Relaxed surfaces of La8Sc7LuSbAsBr2Se12S8 (P1)

Miller indices refer to the conventional cell with roughly a = 10.3 Å, b = 9.7 Å, c = 10.3 Å, alpha = 90.1°, beta = 96.2°, gamma = 89.7°. A slab's termination, or an adsorbate's site, needn't be the most stable one. Unless it was free, the lattice is the bulk crystal's, which may come from another functional.

A (10-1) slab (2 As, 4 Br, 16 La, 2 Lu, 16 S, 2 Sb, 14 Sc and 24 Se atoms), relaxed in r2SCAN with the first 32 atoms held:
80
Lattice="9.6828 0 0 -0.0314 13.7515 0 0 0 30.0152" pbc="T T F"
La 2.379 3.704 12.206
La 2.237 10.532 12.29
S 7.169 13.178 12.843
S 7.161 6.297 12.909
Sc 9.574 7.245 13.024
Lu 4.726 0.216 13.118
Sc 9.593 0.254 13.102
Sc 4.741 7.08 13.097
S 2.278 1.078 13.35
S 2.318 7.917 13.498
La 7.091 10.519 13.835
La 7.103 3.561 13.868
Se 4.152 4.847 14.498
Br 0.473 4.884 14.537
Se 0.418 11.743 14.491
Se 4.101 11.691 14.523
Se 5.316 1.449 15.537
Se 8.985 1.489 15.478
Se 5.332 8.279 15.525
Br 8.991 8.234 15.56
La 2.356 0.232 16.089
La 2.467 6.993 16.201
S 7.131 4.524 16.588
S 7.128 11.301 16.61
Sc 4.724 3.635 16.93
Sc 4.713 10.538 16.889
Sc 9.564 10.622 16.911
S 2.284 2.939 17.147
Sc 9.464 3.593 17.108
S 2.292 9.669 17.153
La 7.156 0.257 17.762
La 7.098 7.133 17.797
Br 9.274 1.288 7.848
Se 5.126 1.306 8.019
Se 5.128 8.282 7.984
Se 9.261 8.312 7.991
La 2.346 7.576 8.742
S 7.164 4.432 8.771
S 7.14 11.438 8.777
La 2.479 0.374 8.893
S 2.342 10.302 9.287
S 2.323 3.077 9.35
Sc 4.931 3.539 9.356
Sc 9.393 3.574 9.413
Sc 4.956 10.398 9.377
Sc 9.362 10.442 9.424
La 7.121 0.167 10.033
La 7.194 7.076 9.989
Se 4.211 5.849 10.68
Sb 0.511 5.878 10.675
Se 4.239 12.693 10.746
Se 0.419 12.808 10.728
Se 8.973 2.436 11.695
Se 5.309 2.474 11.681
Se 5.227 9.295 11.718
As 8.993 9.366 11.732
Se 4.211 5.836 18.342
Se 0.453 5.908 18.263
Se 4.195 12.735 18.299
Sb 0.44 12.785 18.453
Se 5.22 2.378 19.233
Se 5.206 9.24 19.214
Se 9.014 9.222 19.224
As 9.024 2.406 19.321
La 2.259 3.554 20.049
La 2.34 10.465 19.964
Sc 0.057 6.925 20.629
Sc 4.502 0.115 20.654
S 7.15 6.656 20.676
La 7.088 11.004 20.746
Sc 0.01 0.356 20.79
Lu 4.5 6.929 20.775
S 7.083 0.009 20.858
La 7.147 3.88 21.152
S 2.205 7.988 21.312
S 2.322 1.052 21.39
Se 4.407 11.594 21.896
Se 0.197 4.771 21.991
Se 4.382 4.625 22.055
Br 0.083 11.648 22.175

A (001) slab (1 As, 2 Br, 8 La, 1 Lu, 8 S, 1 Sb, 7 Sc and 12 Se atoms), relaxed in r2SCAN with the first 14 atoms held:
40
Lattice="9.6828 0 0 -0.052 10.2951 0 0 0 26.0164" pbc="T T F"
Se 8.985 8.596 11.12
S 2.336 0.511 11.156
Se 5.316 8.613 11.189
La 2.268 3.078 12.492
La 2.356 8.21 12.463
Se 5.288 1.793 12.995
As 8.991 1.883 12.976
Se 0.45 5.525 13.062
Se 4.132 5.513 13.121
La 7.123 4.218 13.533
La 7.156 9.472 13.563
S 7.159 6.805 14.806
Sb 0.515 9.132 14.833
Se 4.189 9.059 14.874
Se 5.384 6.233 7.797
Se 8.997 6.239 7.877
La 7.197 3.908 8.648
La 7.164 8.269 8.841
S 7.151 0.949 9.268
Se 0.394 3.332 9.77
Se 4.258 3.265 9.76
S 2.26 6.817 10.073
Sc 0.015 5.93 10.329
Lu 4.599 5.91 10.321
Sc 4.84 0.916 10.614
Sc 9.464 0.953 10.638
S 7.174 5.433 10.974
S 2.361 2.054 15.187
Sc 4.677 6.428 15.408
Sc -0.004 6.487 15.355
Sc 9.508 1.476 15.483
Sc 4.939 1.432 15.671
S 7.228 0.734 15.984
Se 5.314 4.053 16.321
Br 9.153 4.108 16.585
S 2.402 6.392 16.817
La 2.417 9.319 17.183
La 2.591 3.501 17.442
Se 4.209 1.121 18.205
Br 0.522 1.153 18.265

A (100) slab (1 As, 2 Br, 8 La, 1 Lu, 8 S, 1 Sb, 7 Sc and 12 Se atoms), relaxed in r2SCAN with the first 12 atoms held:
40
Lattice="9.6828 0 0 -0.0206 10.2889 0 0 0 25.8977" pbc="T T F"
La 7.26 6.923 11.814
La 7.206 1.818 11.955
Sb 0.619 8.15 12.288
Se 9.089 4.401 12.422
Se 5.419 4.471 12.412
Se 4.292 8.183 12.365
La 2.483 0.486 12.959
La 2.46 5.695 12.95
S 2.382 3.091 14.149
Se 5.42 0.884 14.254
Se 9.1 0.915 14.261
S 7.263 7.874 14.598
La 2.358 6.548 8.333
S 2.428 9.182 8.875
As 9.208 6.6 9.012
Se 5.23 6.578 9.128
S 7.218 3.269 9.417
Sc 0.001 9.048 9.763
Sc 9.486 4.177 9.945
Sc 4.916 3.981 9.995
Sc 4.737 9.155 10
S 2.384 4.439 10.105
S 7.219 9.511 10.383
Br 0.46 1.415 10.518
Se 4.373 1.39 10.657
Sc 0.026 8.512 14.967
Sc 4.835 8.585 15.041
Lu 4.803 3.484 15.129
Sc 0.11 3.41 15.22
S 2.414 9.333 15.405
S 7.341 3.771 15.667
Se 0.481 6.005 15.738
Se 4.303 6.085 15.678
La 7.308 1.044 16.757
La 7.226 6.34 16.766
La 2.833 0.602 17.622
Se 0.379 2.243 17.588
Se 5.375 9.08 17.597
Se 4.806 2.609 17.741
Br 9.073 8.868 17.709

A (01-1) slab (2 As, 4 Br, 16 La, 2 Lu, 16 S, 2 Sb, 14 Sc and 24 Se atoms), relaxed in r2SCAN with the first 31 atoms held:
80
Lattice="10.2952 0 0 1.0559 14.075 0 0 0 29.107" pbc="T T F"
Se 2.801 3.715 11.934
La 2.604 6.91 12.365
La 7.589 6.918 12.403
Sc 10.48 3.724 12.619
Se 8.505 9.857 12.744
Sc 5.396 3.793 12.827
Sc 0.814 10.803 12.807
Sc 5.976 10.832 12.832
Se 3.418 11.704 12.908
La 8.334 0.7 13.127
La 3.202 0.643 13.229
Se 8.02 3.944 13.75
S 0.605 1.633 14.084
Se 6.964 13.029 14.059
Se 5.003 6.091 14.179
S 1.489 8.811 14.25
S 4.673 2.489 14.857
Br 1.237 5.199 14.958
Se 10.69 12.34 14.972
S 5.687 9.721 15.106
Br 8.527 7.303 15.364
La 8.274 10.68 15.944
La 3.021 10.618 15.967
Sc 0.314 0.438 16.315
Lu 5.434 0.457 16.3
Se 3.87 13.61 16.257
Se 8.076 1.294 16.417
Sc 5.929 7.535 16.39
Sc 0.781 7.608 16.438
La 8.895 4.152 16.73
La 3.77 4.392 16.801
S 4.749 9.435 7.822
Br 11.09 11.729 7.945
Se 9.892 4.679 7.976
Br 7.535 0.272 8.067
S 4.783 2.552 8.202
La 2.097 3.278 9.099
La 7.405 3.312 9.173
Se 2.787 6.26 9.23
Lu 5.294 7.458 9.181
Sc 10.493 6.778 9.343
Se 8.078 7.85 9.27
Sc 5.031 0.385 9.375
Sc 10.941 13.991 9.477
Sb 2.336 0.102 9.749
La 3.647 10.934 9.749
La 8.777 10.657 9.831
S 6.357 12.004 10.417
Se 1.196 9.237 10.587
As 9.697 2.197 10.671
S 6.06 5.222 10.714
S 10.141 12.674 11.345
Se 5.926 1.557 11.5
Se 4.999 8.662 11.546
S 10.211 6.038 11.677
Sb 3.376 7.617 17.246
Se 1.306 2.645 17.529
S 6.416 5.296 17.467
As 10.612 9.822 17.583
S 7.361 12.599 17.749
S 10.323 6.042 18.358
Se 6.869 9.066 18.379
Se 5.08 2.077 18.525
S 1.068 13.412 18.693
Se 3.887 11.117 19.299
La 2.73 0.328 19.478
La 7.683 0.34 19.489
Sc 1.187 10.994 19.71
Sc 6.572 11.424 19.736
Se 8.494 3.266 19.77
Sc 0.956 3.828 19.807
Sc 6.128 4.524 19.803
Se 3.474 5.052 19.88
La 9.247 8.183 19.982
La 4.144 8.038 20.196
Se 9.023 11.191 20.765
S 1.547 8.836 20.988
Se 6.723 6.645 21.116
Se 6.26 13.577 21.054
S 1.525 2.037 21.192

A (20-1) slab (3 As, 6 Br, 24 La, 3 Lu, 24 S, 3 Sb, 21 Sc and 36 Se atoms), relaxed in r2SCAN with the first 60 atoms held:
120
Lattice="9.6828 0 0 -0.0108 21.9987 0 0 0 30.7525" pbc="T T F"
Se 5.308 2.702 12.126
As 9.012 2.752 12.203
La 7.144 18.556 12.189
S 7.203 21.455 12.242
La 7.171 7.646 12.328
Se 4.271 6.243 12.396
Se 0.512 6.344 12.396
S 2.364 10.247 12.607
Sc 4.793 0.125 12.691
Sc 9.626 0.305 12.68
Sc 4.786 11.154 12.663
Sc 9.636 11.225 12.712
S 7.2 11.967 12.666
Se 5.357 15.995 13.018
Se 9.026 16.053 12.977
La 2.289 3.642 13.136
La 2.397 14.662 13.111
Se 4.193 19.542 13.227
Br 0.514 19.564 13.276
S 2.37 0.77 13.358
Se 5.337 9.206 14.506
Se 9.016 9.176 14.514
La 7.143 3.092 14.58
S 7.221 5.929 14.575
La 7.197 14.103 14.689
Se 4.23 12.732 14.787
Sb 0.556 12.797 14.839
S 2.325 16.832 15.045
Lu 4.747 6.574 15.108
Sc 9.614 6.615 15.107
Sc 4.766 17.56 15.084
S 7.172 18.512 15.074
Sc 9.505 17.459 15.237
Br 9.043 0.349 15.401
Se 5.384 0.404 15.384
La 2.4 10.161 15.467
Se 0.47 4.011 15.621
Se 4.153 3.951 15.632
S 2.299 7.301 15.626
La 2.508 20.961 15.571
Se 5.277 15.593 16.913
La 7.123 9.449 16.976
S 7.182 12.348 17.029
As 8.98 15.644 16.99
La 7.139 20.537 17.115
Se 4.24 19.134 17.183
Se 0.481 19.235 17.183
S 2.344 1.14 17.394
Sc 4.765 2.047 17.45
Sc 9.616 2.117 17.499
S 7.18 2.859 17.453
Sc 4.762 13.017 17.478
Sc 9.595 13.197 17.468
Se 5.336 6.888 17.805
Se 9.006 6.946 17.764
La 2.376 5.555 17.898
La 2.258 16.533 17.923
Se 4.173 10.435 18.014
Br 0.493 10.456 18.063
S 2.339 13.661 18.145
S 2.437 19.699 7.72
S 7.2 20.934 7.731
Sc 9.546 20.036 8.152
Sc 4.868 20.183 8.24
Se 5.18 2.99 8.299
Se 9.29 3.051 8.319
La 2.37 2.116 8.752
S 7.229 14.896 9.418
La 7.277 1.168 9.749
Se 9.151 18.119 9.807
Se 5.265 18.195 9.77
La 7.151 12.174 10.02
Sb 0.598 21.814 10.032
Se 4.216 21.836 10.057
S 2.398 4.505 10.179
S 7.188 5.755 10.195
Sc 5.029 4.532 10.331
Sc 9.388 4.567 10.42
Lu 4.904 15.558 10.396
Br 9.157 9.436 10.451
Sc 9.464 15.551 10.467
Se 5.301 9.46 10.597
S 2.31 16.138 10.574
La 2.395 19.071 10.657
Se 0.375 13.015 10.754
Se 4.263 12.986 10.789
La 2.558 8.079 11.025
Se 5.253 0.038 19.164
Se 9.041 0.011 19.157
La 7.103 16.072 19.39
Se 4.279 3.665 19.523
La 7.229 5.23 19.597
S 7.156 18.998 19.621
Sb 0.47 3.648 19.707
S 2.322 7.85 19.697
S 7.161 9.257 19.793
Sc 0.046 19.379 19.757
Sc 4.745 8.45 19.913
Lu 4.533 19.354 19.859
Sc 9.552 8.418 20.031
Se 5.337 13.3 20.148
Se 0.266 16.916 20.241
La 2.4 0.972 20.333
La 2.58 11.729 20.267
Br 9.037 13.415 20.257
Se 4.258 16.789 20.255
S 2.224 20.191 20.714
La 7.144 1.33 21.097
La 7.079 11.364 21.445
Se 5.141 6.59 21.696
As 9.163 6.639 21.798
Se 0.412 10.291 21.881
Se 4.365 10.129 22.02
Sc 4.519 3.999 22.139
S 7.108 3.836 22.194
Sc 0.04 4.195 22.384
Se 4.48 1.426 22.502
La 2.283 7.447 22.458
Br 0.105 1.371 22.778
S 2.354 4.723 23.231

A (10-2) slab (3 As, 6 Br, 24 La, 3 Lu, 24 S, 3 Sb, 21 Sc and 36 Se atoms), relaxed in r2SCAN with the first 60 atoms held:
120
Lattice="9.6828 0 0 -0.0833 22.0074 0 0 0 30.715" pbc="T T F"
Se 8.954 17.844 12.621
S 7.099 21.075 12.605
La 7.091 12.845 12.723
Se 5.284 17.827 12.69
La 7.15 1.935 12.83
Se 0.418 14.221 12.912
Se 4.101 14.184 12.96
Sc 9.574 9.495 13.103
Sc 4.741 9.365 13.228
Sc 4.693 20.361 13.234
S 7.161 8.565 13.324
S 2.318 10.289 13.313
Sc 9.432 20.383 13.416
Se 5.316 4.539 13.462
Se 8.996 4.521 13.488
La 2.379 5.889 13.568
La 2.324 16.877 13.631
Se 0.492 0.992 13.731
S 2.253 19.784 13.68
Se 4.25 0.916 13.798
Se 5.332 11.334 15.087
Br 8.991 11.304 15.135
S 7.128 14.545 15.052
La 7.103 6.334 15.175
La 7.124 17.483 15.191
Br 0.473 7.807 15.342
Se 4.152 7.759 15.319
Lu 4.726 2.937 15.636
Sc 9.593 2.967 15.608
S 2.278 3.826 15.554
Sc 4.713 13.927 15.58
Sc 9.564 14.012 15.571
S 7.2 2.101 15.653
Se 5.205 20.064 15.904
As 8.908 20.152 15.929
S 2.292 13.203 16.13
La 2.185 21.435 16.056
La 2.467 10.363 16.169
Se 4.157 16.508 16.16
Sb 0.484 16.592 16.157
Se 8.985 4.951 17.406
S 7.131 8.183 17.391
Se 5.316 4.935 17.475
La 7.039 21.961 17.508
La 7.098 11.05 17.616
Se 0.45 1.329 17.698
Se 4.132 1.292 17.745
Sc 9.522 18.61 17.888
Sc 4.724 7.469 18.02
Sc 4.689 18.48 18.013
S 7.109 17.681 18.11
S 2.266 19.404 18.098
Sc 9.464 7.491 18.201
Se 5.265 13.654 18.248
Se 8.944 13.636 18.274
La 2.356 3.985 18.416
La 2.327 15.004 18.353
S 2.284 6.891 18.466
Se 0.44 10.108 18.517
Se 4.198 10.031 18.583
S 7.165 12.083 7.604
Se 5.13 8.834 8.019
Se 9.281 8.826 8.013
La 7.194 14.774 8.223
Sc 4.949 11.336 8.584
Sc 9.38 11.339 8.604
S 2.339 11.106 8.679
Se 5.139 17.589 8.69
Se 9.085 17.612 8.782
Se 4.323 13.928 8.877
La 2.369 8.388 9.004
Se 0.328 13.991 8.973
La 2.392 18.789 9.27
S 7.174 5.456 10.094
Br 9.186 2.211 10.314
La 7.202 8.344 10.283
Se 5.275 2.251 10.477
La 7.034 19.053 10.513
Br 0.428 20.836 10.466
Se 4.136 20.731 10.578
Lu 4.691 15.783 10.764
Sc 9.552 15.855 10.771
S 2.253 16.625 10.835
Sc 4.919 4.758 10.911
Sc 9.427 4.815 10.936
S 7.166 15.129 10.974
S 2.346 4.203 11.118
Se 5.222 11.004 11.182
As 8.98 11.05 11.162
La 2.204 12.398 11.23
La 2.575 1.327 11.358
Sb 0.525 7.407 11.389
Se 4.206 7.391 11.416
La 7.012 15.486 19.61
Se 5.273 20.402 19.869
S 7.217 1.464 19.999
La 7.24 4.485 20.02
Se 4.22 16.829 20.119
Sc 4.684 0.945 20.249
Sc 0.086 0.997 20.246
Br 9.089 20.286 20.186
Sc 0.069 11.897 20.336
Br 0.309 16.806 20.251
S 7.137 11.691 20.541
Lu 4.471 11.897 20.457
Se 5.282 7.151 20.573
S 2.212 13.14 20.556
As 8.996 7.172 20.671
La 2.579 19.506 20.743
Se 4.372 3.509 20.927
La 2.239 8.462 21.006
S 2.436 0.206 21.146
Sb 0.5 3.502 21.151
La 7.174 9.18 21.957
Sc 4.643 5.552 22.45
Se 0.214 10.338 22.378
Se 4.376 10.188 22.477
Sc 9.609 5.692 22.643
S 2.362 6.439 23.035
S 7.045 5.507 23.092
